Relaxed structures from a DFT study of these cases:
- tricarbonyl(trimethylenemethane)ruthenium adsorbed on a full inhibitor layer of 1,3-dimethylimidazol-2-ylidene (bound by IMe → C5H7N2* + ½ H2; 3.8 per nm²) on bare Ru(0001)
- the reaction Ru(tmm)(CO)3 → Ru(tmm)(CO)2* + CO* (Ru(tmm)(CO)3 = tricarbonyl(trimethylenemethane)ruthenium) at a full inhibitor layer of 1,3-dimethylimidazol-2-ylidene (bound by IMe → C5H7N2* + ½ H2; 3.8 per nm²) on bare Ru(0001)
- the reaction Ru(tmm)(CO)3 → C7H5O3Ru* + H* (by C-H scission; Ru(tmm)(CO)3 = tricarbonyl(trimethylenemethane)ruthenium) at a full inhibitor layer of 1,3-dimethylimidazol-2-ylidene (bound by IMe → C5H7N2* + ½ H2; 3.8 per nm²) on bare Ru(0001)
- the reaction [C5H7N2]* + Ru(tmm)(CO)3 → [C5H7N2]Ru(tmm)(CO)2* + CO (Ru(tmm)(CO)3 = tricarbonyl(trimethylenemethane)ruthenium) at a full inhibitor layer of 1,3-dimethylimidazol-2-ylidene (bound by IMe → C5H7N2* + ½ H2; 3.8 per nm²) on bare Ru(0001)
- tricarbonyl(trimethylenemethane)ruthenium adsorbed on a full inhibitor layer of 1,3-dimethylimidazol-2-ylidene (bound by IMe → C5H7N2* + ½ H2; 3.8 per nm²), less one molecule per cell, on bare Ru(0001)
- the reaction Ru(tmm)(CO)3 → C7H5O3Ru* + H* (by C-H scission; Ru(tmm)(CO)3 = tricarbonyl(trimethylenemethane)ruthenium) at a full inhibitor layer of 1,3-dimethylimidazol-2-ylidene (bound by IMe → C5H7N2* + ½ H2; 3.8 per nm²), less one molecule per cell, on bare Ru(0001)
- the reaction [C5H7N2]* + Ru(tmm)(CO)3 → [C5H7N2]Ru(tmm)(CO)2* + CO (Ru(tmm)(CO)3 = tricarbonyl(trimethylenemethane)ruthenium) at a full inhibitor layer of 1,3-dimethylimidazol-2-ylidene (bound by IMe → C5H7N2* + ½ H2; 3.8 per nm²), less one molecule per cell, on bare Ru(0001)

They can include metastable forms and reference structures, such as a clean host or a free molecule. Learned potentials proposed many of the starting structures, and made any amorphous part.

A slab (C37H48N12O3Ru101), relaxed in r2SCAN+rVV10 with the first 50 atoms held:
201
Lattice="13.485 0 0 -6.7425 11.6784 0 0 0 30" pbc="T T F"
Ru 0 1.557 6
Ru 2.697 1.557 6
Ru 5.394 1.557 6
Ru 8.091 1.557 6
Ru 10.788 1.557 6
Ru -1.349 3.893 6
Ru 1.348 3.893 6
Ru 4.045 3.893 6
Ru 6.742 3.893 6
Ru 9.439 3.893 6
Ru -2.697 6.229 6
Ru 0 6.229 6
Ru 2.697 6.229 6
Ru 5.394 6.229 6
Ru 8.091 6.229 6
Ru -4.046 8.564 6
Ru -1.349 8.564 6
Ru 1.348 8.564 6
Ru 4.045 8.564 6
Ru 6.742 8.564 6
Ru -5.394 10.9 6
Ru -2.697 10.9 6
Ru 0 10.9 6
Ru 2.697 10.9 6
Ru 5.394 10.9 6
Ru 1.348 0.779 8.126
Ru 4.045 0.779 8.126
Ru 6.742 0.779 8.126
Ru 9.439 0.779 8.126
Ru 12.136 0.779 8.126
Ru 0 3.114 8.126
Ru 2.697 3.114 8.126
Ru 5.394 3.114 8.126
Ru 8.091 3.114 8.126
Ru 10.788 3.114 8.126
Ru -1.349 5.45 8.126
Ru 1.348 5.45 8.126
Ru 4.045 5.45 8.126
Ru 6.742 5.45 8.126
Ru 9.439 5.45 8.126
Ru -2.697 7.786 8.126
Ru 0 7.786 8.126
Ru 2.697 7.786 8.126
Ru 5.394 7.786 8.126
Ru 8.091 7.786 8.126
Ru -4.046 10.121 8.126
Ru -1.349 10.121 8.126
Ru 1.348 10.121 8.126
Ru 4.045 10.121 8.126
Ru 6.742 10.121 8.126
Ru 8.096 1.547 10.235
Ru 2.697 1.553 10.244
Ru 5.398 1.553 10.245
Ru 10.789 1.56 10.23
Ru 1.343 3.902 10.233
Ru 4.049 3.899 10.246
Ru 6.731 3.892 10.239
Ru 9.456 3.9 10.247
Ru -2.688 6.229 10.237
Ru 2.696 6.214 10.247
Ru 5.394 6.221 10.233
Ru 8.09 6.229 10.25
Ru 4.04 8.538 10.243
Ru -4.049 8.571 10.234
Ru -1.357 8.578 10.244
Ru 6.751 8.562 10.243
Ru -5.382 10.902 10.242
Ru -2.687 10.892 10.242
Ru 5.388 10.896 10.245
Ru 0 1.564 10.253
Ru -1.331 3.877 10.251
Ru -0.002 6.203 10.252
Ru 1.342 8.56 10.271
Ru 0.014 10.904 10.275
Ru 2.684 10.898 10.251
Ru 12.174 0.714 12.296
Ru 1.407 0.796 12.256
Ru 4.042 0.804 12.271
Ru 9.461 0.773 12.33
Ru 2.713 3.122 12.265
Ru 5.37 3.121 12.267
Ru 8.119 3.149 12.26
Ru 10.778 3.084 12.267
Ru 1.341 5.422 12.293
Ru 6.754 5.424 12.271
Ru 9.426 5.431 12.275
Ru 2.699 7.731 12.27
Ru 8.128 7.744 12.312
Ru -2.636 7.791 12.297
Ru -0.039 7.782 12.298
Ru 5.389 7.806 12.315
Ru 4.047 10.093 12.26
Ru 6.754 10.116 12.265
Ru 6.745 0.878 12.385
Ru -1.389 5.353 12.407
Ru -4.065 10.109 12.416
Ru 1.421 10.053 12.414
Ru -1.303 10.217 12.39
Ru 0.041 3.043 12.477
Ru 4.078 5.452 12.461
C -1.692 7.753 14.184
H -0.57 7.933 14.194
C 12.785 0.14 14.255
H 6.811 11.008 14.321
C 9.543 0.672 14.432
C 6.541 1.121 14.418
H 11.092 2.756 14.448
C -1.945 5.346 14.411
H 1.538 7.284 14.406
C 8.388 7.461 14.393
C 5.15 8.085 14.414
C -4.377 9.868 14.431
C 1.999 9.966 14.432
C 0.155 2.514 14.459
H 8.145 3.431 14.522
C 4.369 5.702 14.47
C -1.08 10.483 14.526
H 9.175 6.738 14.64
H 3.829 0.514 14.686
H 2.93 3.367 14.7
H 1.383 4.899 14.652
H 4.35 8.799 14.659
H 10.541 0.911 14.779
H 6.518 4.059 14.78
H 7.467 7.075 14.842
H -2.084 8.576 14.767
H 5.2 11.422 14.834
H 2.183 1.076 14.921
H 8.869 1.407 14.855
H 6.064 8.484 14.866
H -0.381 9.728 14.878
N -0.166 1.283 15.004
H 4.57 2.825 15.001
N -1.914 6.583 14.98
H -2.048 10.279 14.98
N 6.103 0.051 15.127
N 4.839 6.831 15.097
N -4.773 8.719 15.068
N 2.479 11.079 15.062
C 7.283 3.408 15.211
C 2.962 0.449 15.351
N 6.803 2.062 15.4
C 10.868 3.152 15.444
C 3.769 3.449 15.398
C 1.583 7.645 15.443
N -2.29 4.545 15.475
N 4.181 4.823 15.519
N 1.948 9.041 15.468
N -4.21 10.758 15.473
N 0.538 3.239 15.575
C 0.927 4.627 15.613
H 9.812 3.014 15.659
H 0.068 5.27 15.788
H 0.605 7.495 15.909
H 2.336 7.073 15.987
H 11.456 2.606 16.182
H 7.608 3.808 16.175
H 3.235 0.813 16.341
C -2.198 6.567 16.323
C 0.017 1.258 16.365
H 3.467 3.088 16.383
H 1.654 4.768 16.414
C -4.822 8.884 16.432
C 2.683 10.88 16.404
C 6.094 0.288 16.481
C 4.944 6.654 16.458
C -2.444 5.272 16.638
C 6.532 1.557 16.657
C 0.456 2.486 16.729
C 4.536 5.39 16.727
C 2.352 9.595 16.661
C -4.469 10.167 16.693
H -0.171 0.37 16.943
H -2.227 7.469 16.911
H 3.035 11.675 17.039
H 5.29 7.443 17.105
H 8.388 8.071 17.084
H -0.956 11.215 17.188
H 6.681 2.143 17.547
H -2.727 4.797 17.562
H 2.385 9.008 17.564
H 4.865 10.163 17.613
H -4.378 10.713 17.616
H 0.712 2.895 17.692
H 4.478 4.841 17.652
H 6.625 9.735 17.913
C 5.651 9.958 18.331
O 10.804 1.963 18.808
C 11.447 1.136 19.272
O 1.761 0.863 19.488
H 3.249 10.112 19.494
C 5.303 9.413 19.605
C 0.713 0.452 19.705
Ru 5.727 11.401 20.059
H 7.371 9.066 20.158
C 4.073 9.89 20.16
C 6.385 9.311 20.535
H 3.807 9.599 21.169
H 6.174 9.007 21.553
C 12.334 0.34 21.864
O 12.246 0.668 22.957

A slab (C37H48N12O3Ru101), relaxed in r2SCAN+rVV10 with the first 50 atoms held:
201
Lattice="13.485 0 0 -6.7425 11.6784 0 0 0 30" pbc="T T F"
Ru 0 1.557 6
Ru 2.697 1.557 6
Ru 5.394 1.557 6
Ru 8.091 1.557 6
Ru 10.788 1.557 6
Ru -1.349 3.893 6
Ru 1.348 3.893 6
Ru 4.045 3.893 6
Ru 6.742 3.893 6
Ru 9.439 3.893 6
Ru -2.697 6.229 6
Ru 0 6.229 6
Ru 2.697 6.229 6
Ru 5.394 6.229 6
Ru 8.091 6.229 6
Ru -4.046 8.564 6
Ru -1.349 8.564 6
Ru 1.348 8.564 6
Ru 4.045 8.564 6
Ru 6.742 8.564 6
Ru -5.394 10.9 6
Ru -2.697 10.9 6
Ru 0 10.9 6
Ru 2.697 10.9 6
Ru 5.394 10.9 6
Ru 1.348 0.779 8.126
Ru 4.045 0.779 8.126
Ru 6.742 0.779 8.126
Ru 9.439 0.779 8.126
Ru 12.136 0.779 8.126
Ru 0 3.114 8.126
Ru 2.697 3.114 8.126
Ru 5.394 3.114 8.126
Ru 8.091 3.114 8.126
Ru 10.788 3.114 8.126
Ru -1.349 5.45 8.126
Ru 1.348 5.45 8.126
Ru 4.045 5.45 8.126
Ru 6.742 5.45 8.126
Ru 9.439 5.45 8.126
Ru -2.697 7.786 8.126
Ru 0 7.786 8.126
Ru 2.697 7.786 8.126
Ru 5.394 7.786 8.126
Ru 8.091 7.786 8.126
Ru -4.046 10.121 8.126
Ru -1.349 10.121 8.126
Ru 1.348 10.121 8.126
Ru 4.045 10.121 8.126
Ru 6.742 10.121 8.126
Ru 8.096 1.547 10.235
Ru 2.697 1.553 10.244
Ru 5.398 1.553 10.245
Ru 10.789 1.56 10.23
Ru 1.343 3.903 10.233
Ru 4.049 3.899 10.246
Ru 6.731 3.893 10.239
Ru 9.456 3.9 10.247
Ru -2.688 6.229 10.237
Ru 2.695 6.214 10.248
Ru 5.393 6.221 10.233
Ru 8.09 6.229 10.25
Ru 4.04 8.539 10.243
Ru -4.049 8.571 10.234
Ru -1.357 8.578 10.244
Ru 6.751 8.562 10.242
Ru -5.382 10.903 10.242
Ru -2.687 10.893 10.242
Ru 5.388 10.897 10.245
Ru 0 1.564 10.253
Ru -1.331 3.878 10.25
Ru -0.002 6.204 10.253
Ru 1.341 8.56 10.272
Ru 0.014 10.904 10.275
Ru 2.683 10.898 10.251
Ru 12.175 0.715 12.297
Ru 1.406 0.796 12.257
Ru 4.041 0.805 12.271
Ru 9.461 0.774 12.33
Ru 2.714 3.121 12.265
Ru 5.37 3.121 12.267
Ru 8.118 3.15 12.26
Ru 10.777 3.085 12.266
Ru 1.342 5.423 12.294
Ru 6.754 5.424 12.271
Ru 9.427 5.43 12.276
Ru 2.698 7.732 12.271
Ru 8.127 7.744 12.312
Ru -2.637 7.792 12.296
Ru -0.04 7.783 12.299
Ru 5.388 7.806 12.315
Ru 4.047 10.093 12.26
Ru 6.754 10.114 12.263
Ru 6.745 0.879 12.385
Ru -1.391 5.355 12.407
Ru -4.066 10.11 12.415
Ru 1.421 10.054 12.416
Ru -1.304 10.217 12.389
Ru 0.039 3.045 12.472
Ru 4.077 5.451 12.463
C -1.697 7.757 14.183
H -0.575 7.936 14.196
C 12.787 0.152 14.261
H 6.814 11.024 14.33
C 9.541 0.676 14.432
C 6.538 1.122 14.419
H 11.086 2.761 14.447
C -1.954 5.351 14.41
H 1.526 7.293 14.41
C 8.38 7.466 14.394
C 5.145 8.086 14.413
C -4.383 9.873 14.431
C 1.995 9.971 14.435
C 0.153 2.526 14.456
H 8.139 3.434 14.524
C 4.366 5.702 14.473
C -1.085 10.485 14.525
H 9.17 6.746 14.643
H 3.82 0.515 14.681
H 2.943 3.364 14.689
H 1.444 4.892 14.652
H 4.342 8.798 14.655
H 10.54 0.914 14.778
H 6.511 4.059 14.786
H 7.46 7.078 14.842
H -2.09 8.581 14.764
H 5.201 11.434 14.838
H 2.179 1.085 14.927
H 8.869 1.414 14.853
H 6.056 8.489 14.867
H -0.388 9.729 14.879
N -0.169 1.299 15.006
H 4.572 2.82 15.042
N -1.923 6.588 14.979
H -2.054 10.283 14.977
N 6.1 0.052 15.127
N 4.836 6.832 15.099
N -4.786 8.726 15.068
N 2.474 11.086 15.064
C 7.278 3.409 15.215
C 2.958 0.454 15.351
N 6.802 2.062 15.402
C 10.86 3.157 15.443
C 3.763 3.452 15.409
C 1.579 7.652 15.447
N -2.299 4.551 15.474
N 4.176 4.827 15.525
N 1.943 9.048 15.471
N -4.22 10.764 15.473
N 0.537 3.256 15.567
C 0.932 4.643 15.593
H 9.805 3.019 15.658
H 0.071 5.295 15.701
H 0.605 7.502 15.922
H 2.336 7.079 15.984
H 11.449 2.612 16.18
H 7.604 3.808 16.178
H 3.239 0.815 16.341
C -2.209 6.573 16.321
C 0.014 1.281 16.368
H 3.433 3.103 16.39
H 1.615 4.798 16.429
C -4.847 8.895 16.432
C 2.679 10.887 16.406
C 6.092 0.287 16.481
C 4.94 6.659 16.46
C -2.455 5.278 16.636
C 6.532 1.554 16.658
C 0.453 2.511 16.725
C 4.531 5.395 16.731
C 2.349 9.602 16.664
C -4.493 10.177 16.692
H -0.176 0.395 16.95
H -2.241 7.476 16.908
H 9.773 0.004 17.041
H 5.286 7.449 17.105
H 8.354 8.085 17.083
H -0.957 11.212 17.187
H 6.682 2.14 17.549
H -2.742 4.804 17.559
H 2.382 9.015 17.567
H 4.854 10.16 17.624
H -4.409 10.726 17.615
H 0.71 2.925 17.686
H 4.472 4.849 17.658
H 6.609 9.741 17.959
C 5.629 9.972 18.359
O 10.745 1.974 18.756
C 11.398 1.164 19.235
O 1.723 0.892 19.492
H 3.209 10.147 19.484
C 5.262 9.452 19.638
C 0.671 0.491 19.708
Ru 5.678 11.449 20.058
H 7.322 9.117 20.23
C 4.025 9.941 20.166
C 6.33 9.369 20.587
H 3.744 9.669 21.176
H 6.105 9.086 21.607
C 12.262 0.423 21.85
O 12.158 0.776 22.933

A slab (C32H41N10O3Ru101), relaxed in r2SCAN+rVV10 with the first 50 atoms held:
187
Lattice="13.485 0 0 -6.7425 11.6784 0 0 0 30" pbc="T T F"
Ru 0 1.557 6
Ru 2.697 1.557 6
Ru 5.394 1.557 6
Ru 8.091 1.557 6
Ru 10.788 1.557 6
Ru -1.349 3.893 6
Ru 1.348 3.893 6
Ru 4.045 3.893 6
Ru 6.742 3.893 6
Ru 9.439 3.893 6
Ru -2.697 6.229 6
Ru 0 6.229 6
Ru 2.697 6.229 6
Ru 5.394 6.229 6
Ru 8.091 6.229 6
Ru -4.046 8.564 6
Ru -1.349 8.564 6
Ru 1.348 8.564 6
Ru 4.045 8.564 6
Ru 6.742 8.564 6
Ru -5.394 10.9 6
Ru -2.697 10.9 6
Ru 0 10.9 6
Ru 2.697 10.9 6
Ru 5.394 10.9 6
Ru 1.348 0.779 8.126
Ru 4.045 0.779 8.126
Ru 6.742 0.779 8.126
Ru 9.439 0.779 8.126
Ru 12.136 0.779 8.126
Ru 0 3.114 8.126
Ru 2.697 3.114 8.126
Ru 5.394 3.114 8.126
Ru 8.091 3.114 8.126
Ru 10.788 3.114 8.126
Ru -1.349 5.45 8.126
Ru 1.348 5.45 8.126
Ru 4.045 5.45 8.126
Ru 6.742 5.45 8.126
Ru 9.439 5.45 8.126
Ru -2.697 7.786 8.126
Ru 0 7.786 8.126
Ru 2.697 7.786 8.126
Ru 5.394 7.786 8.126
Ru 8.091 7.786 8.126
Ru -4.046 10.121 8.126
Ru -1.349 10.121 8.126
Ru 1.348 10.121 8.126
Ru 4.045 10.121 8.126
Ru 6.742 10.121 8.126
Ru 8.088 1.548 10.237
Ru 10.793 1.567 10.225
Ru -1.344 3.891 10.245
Ru 1.348 3.898 10.231
Ru 6.738 3.894 10.25
Ru 2.7 6.218 10.246
Ru 5.394 6.22 10.235
Ru 8.088 6.226 10.244
Ru 4.043 8.544 10.241
Ru -4.038 8.565 10.241
Ru -1.353 8.566 10.248
Ru 6.755 8.563 10.237
Ru -5.384 10.904 10.243
Ru -2.693 10.899 10.235
Ru 5.389 10.899 10.248
Ru -0.002 1.567 10.252
Ru 2.694 1.554 10.259
Ru 5.398 1.552 10.257
Ru 4.048 3.898 10.25
Ru 9.451 3.888 10.264
Ru -2.692 6.227 10.253
Ru 0.006 6.215 10.252
Ru 1.346 8.574 10.253
Ru 0.011 10.9 10.268
Ru 2.685 10.904 10.253
Ru 12.174 0.732 12.302
Ru 1.381 0.807 12.267
Ru 4.041 0.801 12.284
Ru 9.459 0.818 12.322
Ru 2.709 3.112 12.279
Ru 5.379 3.123 12.28
Ru 8.1 3.139 12.278
Ru 10.795 3.139 12.293
Ru 1.34 5.445 12.286
Ru 6.766 5.425 12.282
Ru 9.444 5.403 12.293
Ru -1.354 5.469 12.3
Ru 2.684 7.749 12.268
Ru 8.132 7.749 12.308
Ru -2.663 7.758 12.284
Ru -0.008 7.752 12.278
Ru 5.39 7.808 12.315
Ru -1.329 10.1 12.331
Ru 4.051 10.104 12.268
Ru 6.753 10.108 12.26
Ru 6.701 0.804 12.413
Ru -4.067 10.126 12.419
Ru 1.424 10.105 12.421
Ru -0.012 3.1 12.458
Ru 4.068 5.456 12.451
C 12.697 0.305 14.322
C 6.294 0.681 14.435
C 9.498 0.903 14.428
C 8.444 7.522 14.39
H 1.327 7.582 14.403
C 5.167 8.074 14.409
C -4.429 9.94 14.44
C -1.155 9.957 14.43
C 2.025 10.17 14.441
C -0.193 2.741 14.467
C 4.224 5.748 14.474
H 6.798 11.279 14.457
H 5.988 3.459 14.553
H 2.533 3.608 14.637
H 9.327 6.902 14.615
H 4.413 8.84 14.646
H -0.422 9.208 14.722
H 3.717 0.622 14.769
H 10.442 1.303 14.803
H 8.71 1.554 14.801
H 1.089 5.213 14.809
H 7.575 7.027 14.834
H -2.111 9.64 14.845
H 5.107 11.515 14.832
H 2.034 1.145 14.873
H 6.098 8.413 14.87
H 7.675 3.211 14.983
N -0.455 1.526 15.054
H -0.631 5.494 15.076
N 4.758 6.849 15.097
N -4.867 8.802 15.063
N -0.803 11.211 15.087
N 2.559 11.276 15.052
H 4.042 2.867 15.187
C 6.648 3.012 15.309
C 2.804 0.543 15.367
C 3.292 3.619 15.432
C 1.501 7.888 15.445
N 6.384 1.605 15.456
N 0.033 3.563 15.55
N 3.874 4.933 15.531
C 0.251 4.984 15.481
N 1.985 9.248 15.473
N -4.338 10.843 15.478
H 10.172 4.225 15.627
H 2.247 7.225 15.885
H 0.562 7.806 15.997
H 8.22 5.597 16.218
H 6.472 3.505 16.265
H 2.991 0.928 16.369
C -0.343 1.586 16.425
H 2.813 3.373 16.382
O -2.009 7.594 16.375
C -5.052 8.993 16.413
C 2.83 11.054 16.38
C -0.895 11.4 16.445
H 0.472 5.35 16.486
C 4.759 6.711 16.466
C 10.175 3.849 16.648
C 2.473 9.777 16.647
C 6.125 1.026 16.682
C -0.032 2.867 16.739
C 4.208 5.504 16.743
C -4.723 10.279 16.676
H 10.85 3.026 16.852
H 9.985 0.148 17.005
H 12.997 0.715 17.04
C -2.49 6.816 17.062
H 5.133 7.489 17.11
H 8.107 8.194 17.059
H -1.166 10.596 17.108
C 8.272 5.208 17.227
C 9.007 4.001 17.453
H 6.169 1.592 17.597
H 2.524 9.193 17.55
H -4.723 10.841 17.594
H 0.125 3.344 17.69
H 4.026 5.003 17.679
H 7.428 5.433 17.87
Ru 10.259 5.479 18.216
C 9.143 3.63 18.827
H 9.788 2.798 19.082
C -1.575 5.045 19.064
H 8.318 3.82 19.504
O -0.594 4.777 19.596
C 9.612 6.668 19.561
O 9.174 7.391 20.336

A slab (C32H41N10O3Ru101), relaxed in r2SCAN+rVV10 with the first 50 atoms held:
187
Lattice="13.485 0 0 -6.7425 11.6784 0 0 0 30" pbc="T T F"
Ru 0 1.557 6
Ru 2.697 1.557 6
Ru 5.394 1.557 6
Ru 8.091 1.557 6
Ru 10.788 1.557 6
Ru -1.349 3.893 6
Ru 1.348 3.893 6
Ru 4.045 3.893 6
Ru 6.742 3.893 6
Ru 9.439 3.893 6
Ru -2.697 6.229 6
Ru 0 6.229 6
Ru 2.697 6.229 6
Ru 5.394 6.229 6
Ru 8.091 6.229 6
Ru -4.046 8.564 6
Ru -1.349 8.564 6
Ru 1.348 8.564 6
Ru 4.045 8.564 6
Ru 6.742 8.564 6
Ru -5.394 10.9 6
Ru -2.697 10.9 6
Ru 0 10.9 6
Ru 2.697 10.9 6
Ru 5.394 10.9 6
Ru 1.348 0.779 8.126
Ru 4.045 0.779 8.126
Ru 6.742 0.779 8.126
Ru 9.439 0.779 8.126
Ru 12.136 0.779 8.126
Ru 0 3.114 8.126
Ru 2.697 3.114 8.126
Ru 5.394 3.114 8.126
Ru 8.091 3.114 8.126
Ru 10.788 3.114 8.126
Ru -1.349 5.45 8.126
Ru 1.348 5.45 8.126
Ru 4.045 5.45 8.126
Ru 6.742 5.45 8.126
Ru 9.439 5.45 8.126
Ru -2.697 7.786 8.126
Ru 0 7.786 8.126
Ru 2.697 7.786 8.126
Ru 5.394 7.786 8.126
Ru 8.091 7.786 8.126
Ru -4.046 10.121 8.126
Ru -1.349 10.121 8.126
Ru 1.348 10.121 8.126
Ru 4.045 10.121 8.126
Ru 6.742 10.121 8.126
Ru 8.088 1.548 10.237
Ru 10.792 1.568 10.225
Ru -1.344 3.891 10.245
Ru 1.348 3.898 10.231
Ru 6.738 3.894 10.25
Ru 2.7 6.218 10.246
Ru 5.393 6.22 10.235
Ru 8.088 6.226 10.244
Ru 4.043 8.544 10.241
Ru -4.038 8.565 10.241
Ru -1.353 8.566 10.249
Ru 6.755 8.564 10.238
Ru -5.384 10.904 10.243
Ru -2.693 10.9 10.235
Ru 5.389 10.9 10.248
Ru -0.002 1.568 10.253
Ru 2.695 1.554 10.259
Ru 5.398 1.552 10.256
Ru 4.048 3.898 10.25
Ru 9.45 3.888 10.263
Ru -2.692 6.227 10.253
Ru 0.006 6.215 10.253
Ru 1.346 8.574 10.253
Ru 0.012 10.9 10.268
Ru 2.685 10.904 10.253
Ru 12.174 0.732 12.302
Ru 1.381 0.808 12.267
Ru 4.041 0.801 12.284
Ru 9.458 0.818 12.322
Ru 2.709 3.113 12.279
Ru 5.379 3.124 12.28
Ru 8.1 3.138 12.278
Ru 10.795 3.139 12.293
Ru 1.34 5.445 12.286
Ru 6.766 5.426 12.281
Ru 9.444 5.403 12.292
Ru -1.354 5.469 12.301
Ru 2.684 7.749 12.268
Ru 8.133 7.75 12.309
Ru -2.664 7.758 12.284
Ru -0.008 7.751 12.279
Ru 5.391 7.809 12.314
Ru -1.33 10.1 12.33
Ru 4.051 10.104 12.268
Ru 6.753 10.109 12.261
Ru 6.7 0.803 12.412
Ru -4.067 10.127 12.419
Ru 1.424 10.105 12.421
Ru -0.013 3.101 12.46
Ru 4.068 5.457 12.451
C 12.693 0.305 14.321
C 6.29 0.677 14.434
C 9.496 0.903 14.429
C 8.449 7.527 14.392
H 1.334 7.578 14.403
C 5.168 8.076 14.409
C -4.432 9.947 14.44
C -1.159 9.953 14.429
C 2.022 10.169 14.442
C -0.194 2.741 14.468
C 4.223 5.752 14.474
H 6.793 11.277 14.457
H 5.976 3.459 14.561
H 2.532 3.614 14.635
H 9.336 6.914 14.62
H 4.415 8.844 14.646
H -0.423 9.206 14.721
H 3.718 0.629 14.781
H 10.44 1.302 14.804
H 8.708 1.554 14.802
H 1.073 5.219 14.804
H 7.582 7.028 14.835
H -2.114 9.633 14.843
H 5.103 11.516 14.831
H 2.034 1.151 14.855
H 6.1 8.414 14.868
H 7.669 3.206 14.967
N -0.457 1.525 15.054
H -0.642 5.492 15.103
N 4.757 6.852 15.096
N -4.871 8.809 15.064
N -0.81 11.208 15.086
N 2.555 11.276 15.053
H 4.036 2.871 15.195
C 6.646 3.009 15.306
C 2.795 0.552 15.364
C 3.286 3.625 15.434
C 1.498 7.887 15.445
N 6.379 1.602 15.455
N 3.87 4.938 15.532
C 0.248 4.983 15.489
N 1.982 9.248 15.474
N -4.346 10.852 15.476
N 0.037 3.56 15.553
H 10.198 4.366 15.564
H 2.241 7.226 15.894
H 0.554 7.806 15.989
H 6.484 3.5 16.266
H 8.221 5.661 16.252
H 2.965 0.943 16.366
C -0.341 1.582 16.424
H 2.802 3.383 16.382
C -5.064 9.004 16.413
C 2.824 11.054 16.381
C -0.906 11.398 16.443
H 0.484 5.344 16.492
C 4.757 6.715 16.465
C 10.213 3.927 16.56
O -1.998 7.696 16.557
C 2.468 9.777 16.648
C 6.115 1.024 16.681
C -0.027 2.861 16.741
H 10.903 3.105 16.709
C 4.204 5.51 16.744
C -4.737 10.291 16.674
H 9.979 0.149 17.006
H 12.998 0.71 17.039
H 5.132 7.493 17.109
H 8.094 8.207 17.059
H -1.18 10.594 17.105
C 8.284 5.205 17.233
C -2.489 6.871 17.179
C 9.044 4.002 17.374
H 6.158 1.59 17.595
H 2.518 9.194 17.551
H -4.743 10.856 17.59
H 0.138 3.335 17.692
H 4.018 5.011 17.68
H 7.436 5.367 17.891
Ru 10.268 5.451 18.234
C 9.191 3.54 18.72
H 9.856 2.707 18.916
C -1.563 5 19.065
H 8.364 3.664 19.409
O -0.581 4.724 19.593
C 9.594 6.534 19.654
O 9.142 7.188 20.479
